Relaxed structures: Fm-3m LiBr(100) on P63mc ZnO(11-20)

2 cells of LiBr(100) on 1 of ZnO(11-20), with [010] along [0001]; the film is strained by +2.9% and −4.4% in the plane and +1.0% along its normal. The learned potential PET-MAD placed the film on the substrate, for up to three pairs of terminations. DFT then relaxed up to 6 Å on each side of the interface, with the rest of the substrate held and the rest of the film rigid, and the same atoms of each slab alone.

The interface (14 Br, 14 Li, 28 O and 28 Zn atoms), relaxed in r2SCAN+rVV10:
84
Lattice="5.2019 0 0 0 5.5981 0 0 0 53.76" pbc="T T F"
O 3.242 0.98 7.045
O 0.642 4.628 7.048
Zn 5.065 0.711 7.291
Zn 2.465 4.895 7.293
Zn 2.601 1.911 8.616
Zn 0 3.692 8.615
O 0.631 1.843 8.667
O 3.232 3.761 8.666
O 3.218 0.95 10.264
Zn 5.193 0.916 10.297
O 0.618 4.651 10.264
Zn 2.592 4.683 10.299
O 0.627 1.866 11.886
Zn 2.603 1.866 11.886
Zn 0.002 3.732 11.886
O 3.228 3.732 11.886
Zn 0.002 0.933 13.502
O 3.228 0.933 13.502
O 0.627 4.665 13.502
Zn 2.603 4.665 13.502
O 0.627 1.866 15.118
Zn 2.603 1.866 15.118
Zn 0.002 3.732 15.118
O 3.228 3.732 15.118
Zn 0.002 0.933 16.734
O 3.228 0.933 16.734
O 0.627 4.665 16.734
Zn 2.603 4.665 16.734
O 0.627 1.866 18.35
Zn 2.603 1.866 18.35
Zn 0.002 3.732 18.35
O 3.228 3.732 18.35
Zn 0.002 0.933 19.966
O 3.228 0.933 19.966
O 0.627 4.665 19.966
Zn 2.603 4.665 19.966
O 0.627 1.866 21.582
Zn 2.603 1.866 21.582
Zn 0.002 3.732 21.582
O 3.228 3.732 21.582
Zn 0.005 0.927 23.194
O 3.233 0.931 23.189
O 0.633 4.663 23.191
Zn 2.607 4.667 23.195
O 0.633 1.849 24.81
Zn 2.605 1.879 24.786
Zn 0.004 3.711 24.785
O 3.233 3.741 24.81
Zn 0.016 0.896 26.438
O 3.245 0.95 26.404
O 0.644 4.637 26.406
Zn 2.617 4.69 26.439
Zn 2.566 1.982 27.895
Zn 5.167 3.602 27.895
O 0.653 1.806 28.025
O 3.254 3.778 28.025
Li 0.498 1.323 29.849
Li 3.098 4.259 29.85
Br 3.163 1.295 30.252
Br 0.562 4.283 30.254
Br 0.525 1.396 32.986
Br 3.126 4.18 32.986
Li 3.123 1.4 33.077
Li 0.522 4.162 33.077
Li 0.525 1.388 35.742
Br 3.126 1.388 35.742
Br 0.525 4.187 35.742
Li 3.126 4.187 35.742
Br 0.525 1.388 38.49
Li 3.126 1.388 38.49
Li 0.525 4.187 38.49
Br 3.126 4.187 38.49
Li 0.525 1.388 41.238
Br 3.126 1.388 41.238
Br 0.525 4.187 41.238
Li 3.126 4.187 41.238
Br 0.527 1.385 43.937
Br 3.128 4.184 43.937
Li 3.131 1.398 44.03
Li 0.53 4.197 44.03
Li 0.524 1.393 46.505
Li 3.125 4.192 46.505
Br 3.126 1.385 46.749
Br 0.525 4.184 46.749

The strained slab of Fm-3m LiBr(100) alone (14 Br and 14 Li atoms), relaxed in r2SCAN+rVV10:
28
Lattice="5.2019 0 0 0 5.5981 0 0 0 30.24" pbc="T T F"
Br 3.132 1.385 6.862
Br 0.531 4.184 6.862
Li 0.529 1.388 7.106
Li 3.13 4.187 7.106
Li 3.131 1.389 9.579
Li 0.53 4.188 9.579
Br 0.531 1.387 9.673
Br 3.132 4.186 9.673
Li 0.53 1.388 12.371
Br 3.131 1.388 12.371
Br 0.53 4.187 12.371
Li 3.131 4.187 12.371
Br 0.53 1.388 15.119
Li 3.131 1.388 15.119
Li 0.53 4.187 15.119
Br 3.131 4.187 15.119
Li 0.53 1.388 17.867
Br 3.131 1.388 17.867
Br 0.53 4.187 17.867
Li 3.131 4.187 17.867
Br 0.532 1.385 20.567
Br 3.133 4.184 20.567
Li 3.136 1.398 20.66
Li 0.535 4.197 20.66
Li 0.529 1.393 23.134
Li 3.13 4.192 23.134
Br 3.131 1.386 23.378
Br 0.53 4.185 23.378
